Relaxed structures from a DFT study of tmeda adsorbed on Ni-terminated δ-Ni2Si(100) (axes b < a < c)

They can include metastable forms and reference structures, such as a clean host or a free molecule. Learned potentials proposed many of the starting structures, and made any amorphous part.

A slab (C6H16N2Ni48Si24), relaxed in rev-vdW-DF2 with the first 32 atoms held:
96
Lattice="10.2355 0 0 -0.551 10.2207 0 0 0 25" pbc="T T F"
Ni 0.311 1.679 6
Ni 7.85 4.234 6
Ni 5.154 6.789 6
Ni 2.457 9.344 6
Ni 4.737 0.949 6.646
Ni 2.041 3.504 6.646
Ni 9.58 6.059 6.646
Ni 6.883 8.614 6.646
Si 9.008 0.055 6.872
Si 6.311 2.61 6.872
Si 3.615 5.165 6.872
Si 0.918 7.72 6.872
Si 2.542 1.332 7.232
Si -0.155 3.887 7.232
Si 7.384 6.443 7.232
Si 4.687 8.998 7.232
Ni 8.507 2.226 7.459
Ni 5.81 4.782 7.459
Ni 3.114 7.337 7.459
Ni 0.417 9.892 7.459
Ni 6.777 0.401 8.104
Ni 4.081 2.956 8.104
Ni 1.384 5.511 8.104
Ni 8.923 8.067 8.104
Ni 0.762 2.154 8.508
Ni 8.3 4.709 8.508
Ni 5.604 7.264 8.508
Ni 2.907 9.819 8.508
Ni 9.268 0.329 9.154
Ni 6.571 2.884 9.154
Ni 3.874 5.439 9.154
Ni 1.178 7.994 9.154
Si 5.006 1.216 9.328
Si 2.298 3.78 9.31
Si 9.831 6.336 9.331
Si 7.142 8.887 9.352
Si 8.731 2.465 9.791
Si 6.031 5.013 9.791
Si 3.34 7.571 9.781
Si 0.642 10.135 9.786
Ni 2.783 1.584 9.884
Ni 0.075 4.136 9.91
Ni 7.613 6.688 9.934
Ni 4.924 9.24 9.931
Ni 7.205 0.84 10.534
Ni 9.338 8.518 10.528
Ni 4.492 3.374 10.597
Ni 1.781 5.937 10.583
Ni 7.883 4.27 11.046
Ni 5.206 6.834 11.034
Ni 2.497 9.389 11.039
Ni 0.342 1.72 11.05
Ni 2.014 3.489 11.532
Ni 4.722 0.93 11.552
Ni 9.557 6.026 11.558
Ni 6.872 8.598 11.586
Si 2.524 1.325 12.167
Ni 8.478 2.202 12.239
Si -0.16 3.878 12.23
Ni 5.787 4.765 12.225
Si 3.546 5.087 12.181
Ni 3.105 7.315 12.19
Si 0.855 7.648 12.162
Ni 0.393 9.865 12.228
Si 6.234 2.543 12.261
Si 7.377 6.426 12.274
Si 4.678 8.988 12.263
Si 8.393 10.207 12.323
Ni 6.738 0.372 12.895
Ni 8.906 8.02 12.885
Ni 4.03 2.92 12.996
Ni 1.363 5.487 12.995
H 1.775 3.05 14.745
H 4.521 0.671 14.928
H 2.746 0.829 14.888
N 3.809 2.665 15.028
H 3.51 5.226 14.971
H 2.573 7.408 14.997
N 1.464 5.6 15.057
H 0.804 7.616 15.083
C 3.666 1.221 15.344
H 9.614 5.719 15.323
H 0.029 4.07 15.432
H 5.862 2.558 15.475
C 2.55 3.339 15.471
H 5.206 4.204 15.513
C 1.651 7.02 15.45
C 2.658 4.862 15.563
C 0.218 5.117 15.698
C 4.993 3.161 15.771
H 3.62 1.079 16.441
H 2.269 2.928 16.462
H 2.825 5.159 16.619
H 1.711 7.1 16.554
H 0.286 5.218 16.799
H 4.833 3.063 16.863

A slab (C6H16N2Ni48Si24), relaxed in rev-vdW-DF2 with the first 32 atoms held:
96
Lattice="10.2355 0 0 -0.551 10.2207 0 0 0 25" pbc="T T F"
Ni 0.311 1.679 6
Ni 7.85 4.234 6
Ni 5.154 6.789 6
Ni 2.457 9.344 6
Ni 4.737 0.949 6.646
Ni 2.041 3.504 6.646
Ni 9.58 6.059 6.646
Ni 6.883 8.614 6.646
Si 9.008 0.055 6.872
Si 6.311 2.61 6.872
Si 3.615 5.165 6.872
Si 0.918 7.72 6.872
Si 2.542 1.332 7.232
Si -0.155 3.887 7.232
Si 7.384 6.443 7.232
Si 4.687 8.998 7.232
Ni 8.507 2.226 7.459
Ni 5.81 4.782 7.459
Ni 3.114 7.337 7.459
Ni 0.417 9.892 7.459
Ni 6.777 0.401 8.104
Ni 4.081 2.956 8.104
Ni 1.384 5.511 8.104
Ni 8.923 8.067 8.104
Ni 0.762 2.154 8.508
Ni 8.3 4.709 8.508
Ni 5.604 7.264 8.508
Ni 2.907 9.819 8.508
Ni 9.268 0.329 9.154
Ni 6.571 2.884 9.154
Ni 3.874 5.439 9.154
Ni 1.178 7.994 9.154
Si 2.313 3.776 9.322
Si 9.839 6.344 9.31
Si 7.145 8.895 9.348
Si 5 1.228 9.355
Si 3.355 7.591 9.704
Si 8.741 2.474 9.795
Si 6.022 5.029 9.806
Si 0.654 10.115 9.808
Ni 2.769 1.566 9.927
Ni 0.11 4.165 9.886
Ni 7.607 6.688 9.908
Ni 4.919 9.247 9.915
Ni 7.192 0.84 10.524
Ni 4.502 3.377 10.527
Ni 9.32 8.514 10.525
Ni 1.911 6.063 10.736
Ni 0.344 1.697 11.052
Ni 7.875 4.275 11.051
Ni 5.037 6.814 11.095
Ni 2.486 9.209 11.111
Ni 2.015 3.492 11.535
Ni 9.575 6.04 11.518
Ni 4.668 0.909 11.576
Ni 6.839 8.554 11.567
Ni 8.452 2.176 12.218
Si -0.195 3.838 12.153
Ni 5.755 4.741 12.225
Si 7.357 6.397 12.224
Si 4.64 8.964 12.198
Ni 0.379 9.832 12.234
Si 2.489 1.305 12.258
Si 6.21 2.521 12.31
Si 3.509 5.117 12.276
Si 0.888 7.613 12.285
Si 8.371 10.178 12.304
Ni 3.124 7.323 12.832
Ni 6.714 0.34 12.871
Ni 4.003 2.922 12.889
Ni 8.887 7.993 12.873
Ni 1.264 5.391 13.047
H 5.543 8.191 14.586
H 9.063 4.51 14.748
H 5.383 6.42 14.7
H 9.212 6.28 14.871
N 3.557 7.486 14.884
H 3.691 9.595 14.857
H 0.694 3.114 15.048
N 0.81 5.221 15.033
C 5.021 7.377 15.104
H 2.053 8.981 15.133
C 9.584 5.324 15.269
H 3.371 5.455 15.32
H 2.319 3.744 15.36
H 0.988 7.265 15.399
C 3.111 8.815 15.37
C 1.253 3.908 15.562
C 2.961 6.397 15.712
C 1.44 6.34 15.784
H 5.244 7.433 16.188
H 9.374 5.262 16.355
H 3.273 8.898 16.462
H 1.062 3.851 16.651
H 3.354 6.524 16.741
H 1.137 6.245 16.848
